Relaxed structures: amorphous SiO2/HfO2 with an oxide layer of 75% Ag and 25% Sm

Each slab has the added oxide between SiO2 below and HfO2 above. Learned potentials melted, quenched and relaxed it. DFT then relaxed only its middle, for up to 12 steps.

A slab (Ag6Hf24O102Si24Sm2), relaxed in r2SCAN:
158
Lattice="10.5 0 0 0 10.5 0 0 0 28" pbc="T T F"
O 5.545 3.432 5.037
O 0.218 3.483 5.032
O 7.656 1.917 5.106
O 2.867 2.865 5.071
O 0.972 0.906 5.169
O 0.403 8.743 5.226
O 8.999 10.304 5.225
O 10.279 6.094 5.343
O 8.203 4.44 5.442
Si 1.363 2.436 5.559
Si 7.058 3.302 5.654
Si 0.024 10.211 5.747
Si 9.795 4.607 5.793
O 2.228 7.192 5.755
Si 4.264 2.882 5.917
Si 7.805 0.562 5.971
Si 0.621 7.326 5.966
O 6.435 10.212 5.967
O 4.045 9.175 6.216
O 4.459 1.349 6.445
Si 5.028 10.358 6.749
Si 3.308 7.849 6.764
O 4.31 6.599 7.054
O 1.403 2.57 7.181
O 6.815 3.069 7.225
O 4.238 3.925 7.174
O 10.083 4.404 7.404
O 0.079 10.281 7.385
O 8.265 0.832 7.516
O 2.075 5.135 7.586
O 0.199 7.421 7.551
Si 3.682 5.298 7.808
Si 1.043 3.939 7.981
O 2.537 8.238 8.153
O 5.268 10.115 8.328
Si 9.358 0.05 8.437
Si 7.323 3.684 8.678
Si 1.134 7.69 8.838
O 7.688 5.251 8.95
O 8.632 2.92 9.21
O 8.515 9.493 9.241
O 4.004 1.891 9.315
O 3.948 4.782 9.43
O 10.217 1.025 9.476
O 0.747 3.672 9.597
Si 4.822 0.434 9.714
O 6.139 3.345 9.673
O 1.333 6.313 9.697
Si 4.586 3.26 9.923
O 0.301 8.608 9.866
Si 9.866 2.477 10.093
O 8.357 7.334 10.422
Si 9.226 8.667 10.444
O 3.567 10.112 10.409
Si 8.087 5.758 10.497
O 6.01 0.726 10.672
Si 0.731 5.16 10.657
O 9.652 5.25 10.858
O 4.288 7.644 11.118
Ag 1.403 0.481 11.239
O 9.891 2.579 11.638
O 4.365 3.285 11.563
O 7.035 5.286 11.585
Si 3.633 9.009 11.646
O 1.752 4.948 11.844
O 9.296 9.392 11.846
Ag 7.737 0.776 12.022
Sm 3.982 5.749 12.025
O 2.121 8.795 12.187
Ag 7.915 3.626 12.732
Ag 1.345 2.845 12.807
O 4.497 9.691 12.851
Si 4.689 2.807 13.135
Sm 0.316 9.068 13.488
O 0.535 0.755 13.56
O 5.878 1.801 13.602
O 3.36 2.109 13.785
O 4.836 4.306 13.779
O 3.884 6.705 14.131
O 8.472 2.016 14.234
Hf 5.012 10.298 14.587
O 9.109 7.983 14.699
O 6.847 9.669 14.891
O 1.444 7.557 15.131
Hf 10.114 1.376 15.184
O 6.622 7.089 15.228
Si 3.08 7.528 15.286
Hf 5.404 5.554 15.435
Si 7.666 8.315 15.378
O 1.038 2.818 15.543
O 6.91 4.223 15.463
Hf 6.912 2.312 15.585
O 3.643 9.079 15.581
Hf 3.071 2.657 15.809
O 10.423 9.999 15.817
O 4.948 1.367 15.931
Ag 0.112 4.543 16.246
O 3.988 4.281 16.484
O 3.695 6.772 16.617
Hf 10.41 8.111 16.555
O 8.576 1.677 16.707
O 8.211 8.609 16.926
O 9.579 6.145 17.039
O 2.866 1.679 17.389
O 6.129 5.567 17.635
O 6.296 2.621 17.672
O 1.471 8.514 17.685
O 5.519 8.542 17.754
Hf 3.56 8.628 18.025
Hf 8.093 5.437 18.186
Hf 4.323 5.274 18.382
Hf 4.611 1.615 18.469
Hf 7.885 1.727 18.574
Hf 7.163 8.983 18.691
O 6.318 0.377 18.752
O 8.548 3.642 18.996
Ag 0.7 10.292 18.993
O 3.614 10.377 19.027
O 3.874 3.489 19.079
O 3.52 6.952 19.105
O 8.121 7.123 19.128
O 8.752 10.427 19.051
O 4.932 1.777 20.704
O 10.183 1.778 20.706
O 4.935 5.279 20.706
O 10.185 5.278 20.707
O 4.934 8.777 20.707
O 10.184 8.777 20.706
O 2.405 1.776 20.9
O 7.656 1.775 20.9
O 2.405 5.274 20.901
O 7.656 5.274 20.902
O 2.406 8.773 20.902
O 7.655 8.774 20.901
Hf 3.519 0.025 21.189
Hf 8.769 0.025 21.188
Hf 3.519 3.524 21.189
Hf 8.771 3.524 21.19
Hf 3.52 7.024 21.191
Hf 8.77 7.026 21.19
Hf 0.933 1.773 22.29
Hf 6.183 1.773 22.29
Hf 0.934 5.273 22.292
Hf 6.184 5.273 22.291
Hf 0.934 8.771 22.291
Hf 6.184 8.773 22.29
O 2.079 0.023 22.712
O 4.887 0.028 22.662
O 7.329 0.023 22.712
O 10.138 0.027 22.663
O 2.08 3.523 22.715
O 4.888 3.527 22.662
O 7.33 3.523 22.714
O 10.137 3.527 22.664
O 2.078 7.021 22.714
O 4.887 7.027 22.665
O 7.328 7.022 22.713
O 10.137 7.028 22.666

A slab (Ag6Hf24O102Si24Sm2), relaxed in r2SCAN:
158
Lattice="10.5 0 0 0 10.5 0 0 0 29" pbc="T T F"
O 1.528 5.65 5.385
O 10.086 7.745 5.484
O 4.692 8.739 5.525
O 2.846 0.21 5.633
O 2.357 2.89 5.586
O 7.409 8.107 5.572
O 0.362 1.265 5.66
O 3.949 4.829 6.009
O 2.122 8.178 6.004
Si 1.901 1.433 6.148
Si 2.369 4.428 6.139
Si 0.961 7.053 6.066
O 8.904 10.155 6.053
Si 8.849 8.543 6.205
Si 3.306 9.261 6.232
O 8.444 2.309 6.285
O 6.804 4.389 6.298
Si 5.981 8.136 6.336
Si 9.491 1.085 6.505
Si 5.364 5.053 6.779
O 5.612 6.641 6.819
Si 8.04 3.655 7.109
O 9.398 4.539 7.36
O 1.598 4.3 7.595
O 0.579 6.617 7.583
O 6.166 9.104 7.643
O 1.927 1.31 7.781
O 8.875 8.168 7.779
O 3.611 9.394 7.831
O 9.86 1.13 8.092
Si 0.256 5.11 8.098
O 5.057 4.369 8.21
O 7.438 3.297 8.586
Si 4.966 9.235 8.722
Si 0.757 1.27 8.897
O 7.475 6.009 9.145
Si 6.488 4.532 9.203
Si 8.37 7.496 9.194
O 5.216 0.116 9.533
O 0.8 10.223 9.485
O 0.078 5.022 9.712
O 4.649 8 9.717
O 1.021 2.381 9.982
O 9.836 7.739 9.973
O 7.463 8.538 10.076
Si 0.109 9.138 10.449
O 5.98 4.149 10.691
O 3.389 3.48 10.815
Si 5.435 0.309 11.116
O 9.429 9.948 11.244
Si 2.011 2.717 11.257
Si 4.552 7.952 11.338
Si 0.155 5.006 11.356
Si 7.938 9.38 11.4
O 7.021 0.21 11.479
O 1.268 8.815 11.498
O 5.128 1.779 11.621
Si 4.818 3.365 11.556
O 5.823 7.057 11.804
O 4.658 9.549 11.818
O 0.792 6.347 11.94
O 3.241 7.258 11.926
O 1.109 3.849 11.971
O 2.273 1.413 12.134
O 9.223 4.755 12.079
Ag 8.334 2.276 12.207
Si 1.716 7.556 12.414
O 7.75 8.517 12.744
Ag 0.371 1.178 12.957
O 4.791 3.854 13.104
Si 6.534 7.525 13.19
Ag 2.571 10.133 13.818
O 7.269 3.587 13.94
Hf 8.793 5.09 14.043
O 1.627 7.984 13.952
O 9.225 1.183 14.128
O 7.178 6.329 14.082
O 5.355 8.114 14.099
Si 5.694 3.447 14.42
O 9.994 6.447 14.622
Ag 5.293 10.271 14.709
O 5.681 1.892 14.909
Ag 0.35 0.763 15.569
Sm 7.907 2.007 15.673
O 9.264 4.018 15.738
O 5.498 4.402 15.716
Hf 0.563 7.668 15.812
Sm 5.786 6.852 16.001
O 9.783 9.014 16.291
O 6.289 8.949 16.405
O 2.194 8.697 16.466
O 0.311 6.227 17.412
O 7.422 3.362 17.544
O 0.839 0.565 17.615
Hf 9.158 4.757 17.624
O 4.493 5.918 17.616
O 7.539 6.019 17.56
O 7.81 0.706 17.658
O 4.326 0.023 17.933
O 3.988 2.982 18.043
Hf 5.554 4.151 17.965
Hf 2.368 9.781 18.126
Hf 9.609 9.996 18.127
Hf 6.284 9.715 18.158
O 8.099 8.724 18.726
O 0.441 8.779 18.94
O 9.458 3.319 18.957
O 2.74 8.075 19.138
O 5.704 8.058 19.141
Hf 7.858 2.053 19.336
Ag 1.02 2.409 19.302
Hf 0.859 6.883 19.318
Hf 4.36 1.56 19.37
Hf 4.146 6.731 19.39
Hf 7.52 6.967 19.386
O 6.006 2.929 19.574
O 9.412 6.024 19.661
O 6.095 0.464 19.837
O 2.601 0.576 19.823
O 9.283 0.588 19.825
O 2.417 5.642 19.837
O 5.952 5.578 19.799
O 0.716 1.691 21.487
O 4.217 1.69 21.489
O 7.72 1.693 21.489
O 0.719 6.939 21.487
O 4.218 6.94 21.484
O 7.718 6.942 21.486
O 0.722 4.414 21.683
O 4.22 4.413 21.684
O 7.72 4.415 21.682
O 0.724 9.665 21.685
O 4.22 9.663 21.685
O 7.72 9.665 21.683
Hf 2.473 0.279 21.974
Hf 5.97 0.279 21.974
Hf 9.472 0.278 21.972
Hf 2.471 5.528 21.971
Hf 5.97 5.529 21.97
Hf 9.471 5.529 21.969
Hf 0.721 2.942 23.072
Hf 4.221 2.943 23.073
Hf 7.721 2.943 23.072
Hf 0.722 8.192 23.071
Hf 4.22 8.191 23.071
Hf 7.719 8.193 23.071
O 9.471 1.646 23.444
O 2.468 1.65 23.444
O 5.97 1.65 23.444
O 2.472 6.9 23.441
O 5.969 6.899 23.441
O 9.469 6.897 23.441
O 2.471 4.091 23.501
O 5.971 4.091 23.498
O 9.471 4.088 23.494
O 2.471 9.34 23.503
O 5.97 9.34 23.499
O 9.471 9.337 23.495

A slab (Ag6Hf24O102Si24Sm2), relaxed in r2SCAN:
158
Lattice="10.5 0 0 0 10.5 0 0 0 29" pbc="T T F"
O 2.196 9.582 5.424
O 3.457 1.497 5.563
O 4.907 9.695 5.582
O 2.229 6.995 5.709
O 3.56 4.339 5.806
O 10.252 8.343 5.939
Si 3.481 10.419 5.994
Si 1.383 8.343 6.143
O 7.583 8.795 6.194
Si 3.714 2.834 6.493
Si 2.72 5.62 6.473
O 10.402 2.577 6.704
Si 6.082 9.27 6.659
O 9.355 0.16 6.779
O 1.267 4.969 6.793
Si 9.071 9.065 6.85
O 5.261 2.635 7.013
O 6.335 0.138 7.474
Si 0.986 3.529 7.467
O 5.471 8.047 7.523
Si 9.438 1.567 7.56
O 2.467 2.821 7.59
O 3.37 10.364 7.634
O 7.912 2.169 7.712
O 3.667 6.087 7.719
O 1.453 8.596 7.749
Si 6.341 1.71 7.829
O 9.073 8.654 8.438
Si 4.519 7.212 8.531
Si 2.511 9.425 8.652
O 0.241 3.894 8.841
O 10.253 1.353 8.954
O 9.43 6.233 9.179
O 3.45 8.221 9.242
O 5.933 1.837 9.419
O 1.716 10.387 9.612
Si 9.55 7.751 9.679
O 5.256 6.474 9.761
Si 10.008 4.891 9.871
O 0.634 7.822 10.202
Si 0.605 1.006 10.363
O 8.716 4.28 10.667
Si 6.084 1.471 10.986
O 2.114 1.775 10.986
Ag 2.645 3.928 11.038
O 0.637 5.352 10.984
O 8.629 7.904 10.997
O 2.959 6.364 11.103
O 10.205 2.316 11.193
Si 1.379 6.802 11.239
Si 4.593 6.56 11.259
O 6.17 10.37 11.258
O 10.486 10.422 11.381
O 7.401 2.203 11.614
Ag 7.4 6.081 11.608
Si 8.859 2.973 11.688
O 4.671 1.962 11.796
O 3.659 10.06 11.763
O 5.077 7.946 11.934
Si 3.217 1.096 11.975
O 5.164 5.309 12.102
Si 5.142 9.546 12.268
Sm 9.846 8.908 12.596
O 1.13 7.441 12.677
O 8.964 3.604 13.207
O 2.666 1.158 13.489
O 5.519 9.833 13.782
Ag 5.211 3.041 14.025
Ag 5.4 5.998 14.048
O 0.322 2.076 14.075
O 8.625 9.843 14.238
Ag 2.225 7.097 14.443
Si 9.909 3.321 14.526
Si 1.462 1.053 14.586
O 0.709 10.051 14.681
O 0.361 4.639 14.874
Sm 6.813 0.05 15.502
Si 9.743 9.697 15.451
O 5.9 2.117 15.825
O 9.048 3.017 15.839
Ag 6.954 4.507 15.752
O 5.777 6.773 15.834
O 2.084 1.489 15.963
O 9.62 8.175 15.963
Si 0.805 5.14 16.363
O 2.015 6.245 16.378
O 9.264 0.313 16.475
O 10.125 5.781 17.284
O 1.142 3.895 17.367
O 3.964 8.764 17.538
O 7.323 8.882 17.451
Hf 5.709 7.538 17.598
O 7.196 0.946 17.658
O 4.085 0.951 17.692
Hf 8.986 1.982 17.698
O 3.92 3.502 17.712
Hf 2.326 2.065 17.845
O 7.421 3.49 17.804
Hf 5.623 2.278 17.943
Hf 9.124 7.536 17.913
O 0.599 8.589 18.02
O 0.401 1.446 18.086
Hf 2.415 7.532 18.08
O 7.298 6.375 18.171
O 4.308 6.359 18.433
Hf 0.381 4.739 19.229
Hf 4.029 10.08 19.227
Hf 7.332 10.078 19.236
Hf 3.754 4.685 19.291
Hf 7.663 4.773 19.303
O 1.985 5.942 19.258
Hf 0.371 10.225 19.257
O 2.249 0.6 19.376
O 9.032 0.687 19.413
O 9.275 3.404 19.543
O 5.691 0.833 19.595
O 9.343 6.009 19.566
O 5.717 8.666 19.629
O 9.059 8.692 19.606
O 2.137 3.387 19.711
O 5.678 3.77 19.657
O 2.46 8.611 19.761
O 0.454 9.828 21.348
O 3.951 9.827 21.348
O 7.453 9.828 21.35
O 0.454 4.58 21.366
O 3.953 4.579 21.367
O 7.456 4.581 21.366
O 0.454 7.302 21.549
O 7.455 7.302 21.549
O 0.456 2.057 21.557
O 3.958 2.054 21.556
O 7.457 2.057 21.558
O 3.956 7.303 21.551
Hf 2.205 8.419 21.832
Hf 5.706 8.419 21.832
Hf 9.206 8.418 21.833
Hf 2.207 3.171 21.852
Hf 5.707 3.171 21.853
Hf 9.206 3.173 21.852
Hf 0.456 0.582 22.936
Hf 3.957 0.581 22.935
Hf 7.457 0.582 22.937
Hf 0.455 5.838 22.945
Hf 3.955 5.839 22.946
Hf 7.455 5.839 22.947
O 2.203 4.547 23.321
O 5.705 4.547 23.321
O 9.204 4.547 23.322
O 2.207 9.794 23.301
O 5.704 9.793 23.299
O 9.208 9.791 23.3
O 2.207 1.732 23.372
O 5.708 1.731 23.375
O 9.207 1.731 23.374
O 2.204 6.988 23.366
O 5.705 6.989 23.368
O 9.205 6.988 23.367

A slab (Ag6Hf24O102Si24Sm2), relaxed in r2SCAN:
158
Lattice="10.5 0 0 0 10.5 0 0 0 29" pbc="T T F"
O 2.8 1.732 5.473
O 3.78 4.45 5.567
O 2.109 9.531 5.706
O 5.702 6.305 5.822
O 2.849 6.98 5.898
Si 4.111 5.93 6.217
Si 3.501 2.99 6.256
O 8.087 7.658 6.292
Si 2.239 0.499 6.404
Si 1.842 8.138 6.548
O 0.204 7.961 6.604
O 4.866 2.257 6.746
O 8.111 5.045 6.694
Si 7.133 6.383 6.694
O 0.777 1.049 6.831
O 9.102 10.183 6.809
O 8.94 2.442 7.119
Si 9.228 8.556 7.061
Si 9.775 1.052 7.418
O 2.535 3.349 7.52
O 3.264 0.193 7.685
Si 8.142 3.76 7.719
O 4.159 5.885 7.841
O 6.579 3.515 7.997
O 2.259 8.384 8.116
Si 5.511 2.351 8.22
O 6.653 6.576 8.236
O 4.837 8.443 8.25
Si 3.508 9.333 8.579
Si 5.133 6.892 8.684
O 8.918 8.432 8.652
O 6.283 1.079 8.866
O 9.939 0.973 9.038
Si 2.794 3.078 9.089
O 8.663 4.085 9.23
O 4.367 2.756 9.289
O 1.853 1.837 9.538
O 3.616 9.71 10.136
Si 0.497 1.317 10.237
O 2.402 4.232 10.151
O 4.751 6.614 10.221
Si 8.521 8.745 10.212
Si 6.893 0.927 10.354
O 8.026 10.299 10.398
Si 7.861 3.909 10.609
O 6.622 4.901 10.583
O 7.435 2.372 10.776
O 7.171 8.011 10.864
O 9.72 8.271 11.109
O 0.923 0.089 11.218
O 10.346 2.423 11.215
O 5.622 0.649 11.288
Si 5.364 5.559 11.281
Si 4.391 10.158 11.501
Si 2.757 4.426 11.739
O 4.387 4.438 11.814
O 8.717 4.244 11.944
O 5.021 8.865 12.237
O 2.118 5.769 12.252
Si 6.414 8.047 12.288
O 3.304 0.395 12.413
Si 9.534 2.949 12.518
O 5.821 6.491 12.546
Sm 0.592 7.301 12.453
Si 1.732 0.038 12.641
O 2.453 3.157 12.707
O 8.675 1.837 13.246
O 1.694 9.058 13.272
O 0.078 3.606 13.581
O 1.136 1.142 13.66
O 7.167 8.11 13.705
Ag 5.553 2.504 13.936
Si 1.447 2.725 13.899
O 6.549 0.659 14.312
O 10.213 7.088 14.417
Si 8.099 0.964 14.542
O 5.619 4.628 14.576
O 9.002 10.111 14.665
Hf 5.996 6.491 14.76
Ag 3.007 8.203 14.772
Hf 8.864 8.222 15.208
O 1.757 2.953 15.429
Ag 10.258 5.02 15.472
Ag 7.464 3.881 15.706
Ag 3.829 4.014 15.746
O 7.676 6.628 15.784
O 4.508 7.143 15.828
O 8.437 1.867 15.893
O 9.345 8.221 17.129
Sm 1.282 1.508 17.274
Ag 1.168 6.723 17.302
O 3.047 0.132 17.599
O 3.188 2.776 17.623
O 9.563 5.356 17.553
O 3.017 5.497 17.613
O 6.315 0.153 17.716
O 9.78 0.421 17.721
O 6.249 2.663 17.671
O 6.32 5.379 17.674
O 6.352 7.902 17.774
Hf 7.962 1.386 17.89
Hf 4.676 6.645 17.951
Hf 8.031 6.755 17.989
Hf 4.644 1.502 18.18
O 0.93 3.089 18.768
O 1.107 8.404 18.759
O 8.327 3.007 19.039
O 4.284 8.211 19.111
Hf 9.888 9.456 19.108
Hf 6.372 4.049 19.223
Hf 2.814 4.159 19.152
Hf 9.947 4.329 19.246
Hf 6.354 9.314 19.22
Hf 2.703 9.496 19.242
O 8.215 8.23 19.419
O 4.631 2.948 19.618
O 4.63 0.191 19.733
O 8.019 0.242 19.652
O 1.102 0.266 19.695
O 1.142 5.42 19.735
O 4.65 5.473 19.66
O 8.05 5.503 19.684
O 2.852 4.314 21.337
O 6.352 4.312 21.34
O 9.851 4.314 21.341
O 2.852 9.562 21.338
O 6.351 9.563 21.339
O 9.85 9.564 21.337
O 2.852 1.589 21.534
O 6.352 1.59 21.536
O 9.851 1.591 21.535
O 2.852 6.84 21.536
O 6.353 6.84 21.535
O 9.853 6.842 21.532
Hf 1.101 0.478 21.82
Hf 4.602 0.477 21.823
Hf 8.101 0.479 21.822
Hf 1.101 5.728 21.823
Hf 4.602 5.728 21.823
Hf 8.102 5.727 21.823
Hf 2.852 3.063 22.921
Hf 6.352 3.065 22.923
Hf 9.852 3.063 22.923
Hf 2.852 8.314 22.923
Hf 6.353 8.312 22.922
Hf 9.852 8.313 22.921
O 1.101 1.917 23.346
O 4.602 1.917 23.347
O 8.102 1.919 23.348
O 1.105 4.358 23.295
O 4.598 4.358 23.296
O 8.099 4.359 23.297
O 1.101 7.167 23.348
O 4.603 7.167 23.347
O 8.104 7.167 23.348
O 1.1 9.608 23.294
O 4.601 9.608 23.296
O 8.101 9.608 23.295

A slab (Ag6Hf24O102Si24Sm2), relaxed in r2SCAN:
158
Lattice="10.5 0 0 0 10.5 0 0 0 29" pbc="T T F"
O 2.996 5.014 5.262
O 5.246 6.572 5.603
O 5.366 3.873 5.663
Si 4.455 5.193 5.965
O 0.257 4.085 6.227
O 7.318 8.254 6.198
Si 1.819 4.564 6.33
O 7.016 1.911 6.402
O 10.146 8.079 6.552
Si 5.887 7.631 6.688
O 3.101 0.407 6.783
Si 5.922 2.995 6.923
O 2.465 3.141 6.851
O 4.772 8.794 6.941
O 1.563 6.036 6.993
Si 8.675 8.676 7.035
O 8.685 10.321 7.084
Si 8.118 1.306 7.436
Si 0.922 7.451 7.432
O 2.119 8.527 7.369
Si 3.167 1.871 7.531
O 9.255 2.443 7.547
Si 3.418 9.474 7.516
O 4.248 5.209 7.623
O 4.739 2.2 7.679
Si 10.026 3.853 7.68
O 6.521 4.073 8.014
O 9.201 5.213 8.08
O 6.17 6.789 8.061
Si 5.619 5.339 8.533
O 8.483 7.932 8.461
O 0.644 3.569 8.834
O 7.323 1.287 8.85
O 0.328 7.123 8.926
O 2.486 1.594 8.987
Si 9.276 6.598 8.979
O 3.622 9.763 9.119
Si 3.24 0.565 10.046
O 9.479 0.336 10.051
O 5.696 5.506 10.145
O 8.347 6.176 10.235
Si 8.045 1.168 10.278
Si 1.074 3.777 10.382
O 2.478 4.552 10.748
O 4.485 1.151 10.793
Ag 1.374 8.354 10.756
O 8.242 2.621 10.936
O 10.46 4.865 10.907
O 2.034 0.084 11.102
Si 6.994 5.85 11.073
O 0.968 2.449 11.294
Si 9.246 10.155 11.54
O 7.669 0.182 11.562
O 9.272 8.554 11.676
O 2.775 7.029 11.842
O 7.135 4.603 12.071
Si 2.642 5.455 12.129
O 6.971 7.137 12.09
Si 1.251 1.102 12.172
Si 8.04 3.314 12.388
O 10.339 0.322 12.52
Si 10.304 5.049 12.517
Si 8.452 7.581 12.725
Ag 4.684 0.962 12.829
O 9.483 6.358 12.915
O 9.445 3.787 13.022
O 3.91 4.977 13.015
O 1.317 5.119 13.079
Ag 3.378 8.414 13.321
O 2.076 1.316 13.513
O 7.334 2.386 13.497
O 8.093 8.191 14.129
O 5.703 4.082 14.616
Si 4.238 4.798 14.597
Si 6.381 2.631 14.784
O 5.283 1.432 14.859
Sm 6.114 7.851 15.122
O 10.25 2.483 15.185
O 4.027 9.272 15.199
O 4.422 6.242 15.366
O 3.16 4.047 15.48
Sm 1.909 2.243 15.582
O 0.631 8.217 15.921
O 6.885 9.691 16.021
O 7.192 2.589 16.207
Ag 9.106 9.167 16.185
Hf 2.337 9.06 16.398
Hf 5.304 0.169 16.51
Ag 10.166 6.456 16.567
Hf 9.288 2.777 16.738
O 1.549 0.317 16.961
O 9.136 4.731 17.344
O 5.808 7.475 17.347
O 4.257 1.852 17.373
Hf 4.221 5.942 17.494
O 0.738 2.949 17.606
O 5.686 4.7 17.606
O 2.705 7.534 17.68
O 3.913 9.771 17.738
O 9.333 0.976 17.753
Hf 5.916 2.863 18.115
O 6.336 0.752 18.249
O 2.776 4.897 18.354
Hf 0.739 0.905 18.8
Ag 9.768 7.92 18.893
O 7.749 2.849 19.02
Hf 3.89 0.882 19.243
Hf 6.425 7.743 19.207
O 7.665 9.234 19.195
Hf 8.162 0.63 19.347
Hf 1.408 3.952 19.268
Hf 8.682 4.655 19.335
O 2.302 2.115 19.449
Hf 3.274 8.368 19.42
O 7.502 6.155 19.538
O 4.617 6.69 19.522
O 2.171 10.002 19.549
O 10.474 5.598 19.704
O 10.046 10.056 19.765
O 4.997 2.499 19.858
O 10.24 2.625 19.869
O 4.92 9.464 19.897
O 3.575 0.87 21.465
O 8.826 0.871 21.454
O 3.576 4.349 21.463
O 8.827 4.348 21.456
O 3.589 7.859 21.46
O 8.84 7.859 21.451
O 6.115 7.858 21.648
O 0.856 0.861 21.661
O 6.104 0.861 21.66
O 0.856 4.354 21.661
O 6.105 4.354 21.66
O 0.867 7.857 21.651
Hf 10.24 2.607 21.944
Hf 5 6.107 21.942
Hf 10.252 6.105 21.938
Hf 5 9.608 21.944
Hf 10.252 9.608 21.936
Hf 4.988 2.608 21.951
Hf 7.583 0.859 23.043
Hf 7.583 4.354 23.044
Hf 2.338 7.856 23.045
Hf 7.589 7.857 23.036
Hf 2.33 0.858 23.052
Hf 2.331 4.354 23.051
O 3.626 2.61 23.433
O 8.877 2.609 23.424
O 3.634 6.106 23.415
O 8.884 6.106 23.406
O 3.634 9.61 23.416
O 8.885 9.611 23.405
O 1.182 2.607 23.474
O 6.435 2.609 23.473
O 1.193 6.11 23.468
O 6.444 6.112 23.464
O 1.192 9.604 23.467
O 6.446 9.605 23.466

A slab (Ag6Hf24O102Si24Sm2), relaxed in r2SCAN:
158
Lattice="10.5 0 0 0 10.5 0 0 0 29" pbc="T T F"
O 10.183 8.895 5.273
O 0.717 1.18 5.497
O 9.416 6.224 5.545
O 10.373 3.712 5.622
O 7.665 4.291 5.894
O 4.187 0.811 5.991
O 5.076 3.48 6.036
Si 9.2 7.764 6.039
Si 0.645 10.102 5.968
O 7.568 8.087 6.093
O 2.205 9.547 6.124
O 2.51 2.918 6.173
Si 9.216 4.729 6.198
Si 0.905 2.618 6.299
O 4.89 8.663 6.446
Si 3.995 2.358 6.565
Si 6.223 4.49 6.642
O 5.842 6.102 6.604
Si 3.746 9.859 6.665
Si 6.169 7.696 6.902
O 10.27 10.38 7.302
O 9.73 7.758 7.574
O 9.373 4.705 7.828
O 0.59 2.769 7.919
O 4.166 2.169 8.185
O 6.368 3.982 8.17
Si 9.988 9.17 8.316
O 3.679 10.112 8.285
O 6.127 0.39 8.467
O 6.428 7.874 8.525
Si 10.389 3.931 8.841
Si 4.596 0.791 8.948
O 0.977 9.071 8.936
O 3.813 4.662 9.024
O 8.571 9.499 8.993
O 1.146 4.821 9.332
Si 7.489 0.137 9.417
Si 5.387 4.467 9.421
O 8.445 1.425 9.587
O 2.522 6.965 9.645
Si 2.571 5.335 9.894
Si 6.04 7.47 10.016
O 9.537 3.598 10.149
O 5.699 5.921 10.073
Si 1.612 8.196 10.174
O 4.301 0.638 10.525
O 4.873 8.433 10.599
O 5.748 3.503 10.669
Si 8.994 2.263 10.859
O 6.981 10.22 10.911
O 7.313 7.631 10.982
O 2.472 9.26 11.038
O 0.469 7.583 11.165
Si 4.012 9.662 11.229
O 2.853 4.957 11.428
O 10.198 1.754 11.832
Si 7.515 8.991 11.832
O 7.768 2.42 11.873
Si 6.509 3.38 12.134
O 9.086 9.129 12.101
Ag 3.422 2.603 12.183
Si 10.086 7.894 12.491
O 7.199 4.779 12.739
Ag 4.719 5.843 12.702
O 4.351 9.881 12.776
O 9.209 6.572 12.948
O 5.481 2.726 13.138
O 9.755 4.051 13.106
Si 10.472 2.584 13.235
O 6.72 8.857 13.217
Ag 2.031 5.362 13.374
O 1.588 2.76 13.479
Si 8.613 5.143 13.516
O 0.334 8.346 13.819
Si 5.236 9.048 13.863
O 4.492 7.627 14.146
O 10.087 1.847 14.599
Ag 4.699 3.837 14.733
Ag 9.781 10.163 14.715
O 8.521 5.353 15.123
O 5.399 9.807 15.238
O 1.758 6.364 15.25
Hf 1.694 1.976 15.439
O 3.697 1.709 15.497
Sm 10.191 7.018 15.562
O 1.388 0.047 15.779
Hf 3.425 7.127 15.856
O 4.505 5.437 16.053
O 1.263 3.551 16.53
Hf 4.375 0.233 16.662
O 3.279 8.854 16.927
O 10.287 8.441 17.25
Ag 8.1 10.077 17.316
O 6.085 0.77 17.569
Sm 8.047 4.868 17.613
O 10.097 0.746 17.704
O 10.155 5.853 17.672
Hf 1.133 10.004 17.708
O 2.767 0.867 17.815
O 2.922 6.35 17.816
O 6.369 6.417 17.762
Hf 4.751 5.086 18.036
Hf 1.419 4.746 18.137
O 6.048 3.641 18.236
O 3.266 3.796 18.535
O 8.427 3.001 18.649
O 8.281 8.508 19.053
Hf 6.533 1.884 19.172
Hf 10.02 7.362 19.179
O 1.353 8.572 19.239
Hf 9.867 1.84 19.335
O 0.899 3.233 19.297
O 4.856 8.633 19.274
Hf 2.773 2.048 19.405
Hf 6.587 7.565 19.386
Hf 3.141 7.653 19.398
O 8.259 6.049 19.726
O 1.188 0.724 19.818
O 4.658 1.296 19.811
O 1.173 6.043 19.808
O 4.661 6.079 19.82
O 8.135 0.791 19.86
O 2.94 2.012 21.449
O 6.439 2.01 21.45
O 2.938 7.262 21.448
O 6.443 7.258 21.445
O 9.95 7.264 21.448
O 9.946 2.014 21.451
O 2.937 4.734 21.646
O 6.439 4.732 21.642
O 9.94 4.735 21.642
O 2.941 9.985 21.649
O 6.44 9.982 21.643
O 9.942 9.985 21.648
Hf 1.191 0.6 21.935
Hf 4.689 0.598 21.934
Hf 8.19 0.597 21.934
Hf 4.687 5.847 21.928
Hf 8.188 5.847 21.93
Hf 1.189 5.851 21.932
Hf 2.936 3.262 23.034
Hf 6.437 3.26 23.034
Hf 9.94 3.264 23.035
Hf 2.941 8.511 23.034
Hf 6.44 8.508 23.032
Hf 9.943 8.513 23.036
O 1.19 1.97 23.407
O 4.688 1.965 23.407
O 8.186 1.965 23.406
O 1.19 7.218 23.408
O 4.691 7.213 23.401
O 8.191 7.215 23.401
O 1.186 4.412 23.461
O 4.688 4.406 23.456
O 8.188 4.408 23.457
O 1.192 9.66 23.464
O 4.692 9.655 23.459
O 8.188 9.657 23.46
